Relaxed structures: Ni6GeTe2

Films of Ni6GeTe2 with (100) faces were cut to different thicknesses. Each has the bulk's composition, and bare surfaces. Indices refer to the conventional cell of the ordered crystal (I4mm). The in-plane lattice was held at the bulk's, and all atoms relaxed.

The (100) surface of Ni6GeTe2 (I4mm), 3.7 Å film, relaxed in PBEsol:
18
Lattice="18.7029 0 0 0 3.6793 0 0 0 14.8404" pbc="T T F"
Te 12.317 1.84 5.67
Ni 10.678 0 6.162
Ni 9.183 1.84 6.3
Ni 17.666 0 6.386
Ge 0.331 1.84 6.512
Ni 7.663 0 6.942
Ni 1.658 0 7.01
Ni 12.947 0 7.209
Te 6.072 1.84 7.176
Ni 3.595 1.84 7.631
Te 15.423 0 7.665
Ni 11.01 1.84 7.831
Ni 17.015 1.84 7.898
Ge 9.682 0 8.328
Ni 18.534 0 8.54
Ni 8.315 1.84 8.454
Ni 1.327 1.84 8.678
Te 2.965 0 9.171

The (100) surface of Ni6GeTe2 (I4mm), 3.7 Å film, relaxed in r2SCAN:
18
Lattice="18.789 0 0 0 3.7115 0 0 0 14.8404" pbc="T T F"
Te 12.35 1.856 5.679
Ni 10.719 0 6.2
Ni 9.218 1.856 6.32
Ni 17.766 0 6.362
Ge 0.321 1.856 6.48
Ni 7.72 0 6.95
Ni 1.627 0 6.985
Ni 13.027 0 7.179
Te 6.128 1.856 7.174
Te 15.522 0 7.667
Ni 3.633 1.856 7.662
Ni 11.022 1.856 7.856
Ni 17.114 1.856 7.89
Ge 9.716 0 8.36
Ni 18.612 0 8.521
Ni 8.372 1.856 8.478
Ni 1.324 1.856 8.64
Te 2.956 0 9.161

The (100) surface of Ni6GeTe2 (I4mm), 5.5 Å film, relaxed in PBEsol:
27
Lattice="18.7029 0 0 0 3.6793 0 0 0 16.6808" pbc="T T F"
Te 6.029 1.84 6.069
Te 12.47 1.84 6.424
Ge 0.26 1.84 6.483
Ni 1.794 0 6.573
Ni 7.505 0 6.625
Ni 17.491 0 6.608
Ni 3.597 1.84 6.614
Ni 10.804 0 6.709
Ni 9.103 1.84 6.744
Ni 0.284 0 8.34
Te 3.708 0 8.34
Ge 9.088 0 8.34
Ni 12.883 0 8.34
Te 15.568 0 8.34
Ni 1.842 1.84 8.34
Ni 7.228 1.84 8.34
Ni 10.886 1.84 8.34
Ni 17.248 1.84 8.34
Ni 9.103 1.84 9.937
Ni 10.804 0 9.972
Ni 1.794 0 10.108
Ni 7.505 0 10.056
Ni 17.491 0 10.073
Ni 3.597 1.84 10.067
Ge 0.26 1.84 10.198
Te 12.47 1.84 10.257
Te 6.029 1.84 10.612

The (100) surface of Ni6GeTe2 (I4mm), 7.4 Å film, relaxed in PBEsol:
36
Lattice="18.7029 0 0 0 3.6793 0 0 0 18.5212" pbc="T T F"
Te 12.2 1.84 5.821
Te 5.886 1.84 6.398
Ni 10.7 0 6.51
Ni 17.797 0 6.598
Ge 0.477 1.84 6.708
Ni 7.411 0 6.773
Ni 9.067 1.84 6.777
Ni 1.819 0 7.042
Ni 3.522 1.84 7.091
Ni 12.965 0 7.682
Te 15.529 0 7.749
Ni 11.142 1.84 8.074
Ni 17.127 1.84 8.191
Ge 9.149 0 8.313
Ni 7.335 1.84 8.526
Ni 0.092 0 8.726
Te 3.676 0 8.822
Ni 1.782 1.84 8.795
Ni 11.133 0 9.726
Te 13.028 1.84 9.699
Ni 9.444 1.84 9.795
Ni 16.687 0 9.996
Ge 18.501 1.84 10.208
Ni 7.776 0 10.33
Ni 1.79 0 10.447
Ni 3.614 1.84 10.839
Te 6.178 1.84 10.772
Ni 12.873 0 11.43
Ni 11.171 1.84 11.479
Ni 18.418 0 11.745
Ni 16.762 1.84 11.748
Ge 9.828 0 11.814
Ni 8.446 1.84 11.923
Ni 1.349 1.84 12.011
Te 15.238 0 12.123
Te 2.849 0 12.7

The (100) surface of Ni6GeTe2 (I4mm), 7.4 Å film, relaxed in r2SCAN:
36
Lattice="18.789 0 0 0 3.7115 0 0 0 18.5212" pbc="T T F"
Te 12.175 1.856 5.787
Te 5.931 1.856 6.359
Ni 10.723 0 6.536
Ni 17.946 0 6.555
Ge 0.521 1.856 6.678
Ni 7.44 0 6.78
Ni 9.09 1.856 6.784
Ni 1.838 0 7.041
Ni 3.561 1.856 7.131
Ni 13.019 0 7.688
Te 15.652 0 7.69
Ni 11.155 1.856 8.076
Ni 17.24 1.856 8.149
Ge 9.164 0 8.328
Ni 7.391 1.856 8.54
Ni 0.091 0 8.703
Te 3.662 0 8.846
Ni 1.761 1.856 8.797
Ni 11.156 0 9.724
Te 13.056 1.856 9.676
Ni 9.485 1.856 9.818
Ni 16.786 0 9.982
Ge 18.558 1.856 10.193
Ni 1.76 0 10.445
Ni 7.845 0 10.372
Ni 3.624 1.856 10.833
Te 6.257 1.856 10.831
Ni 12.956 0 11.39
Ni 11.233 1.856 11.48
Ni 18.484 0 11.737
Ni 16.835 1.856 11.741
Ge 9.915 0 11.843
Ni 1.329 1.856 11.985
Ni 8.551 1.856 11.966
Te 15.325 0 12.162
Te 2.78 0 12.734
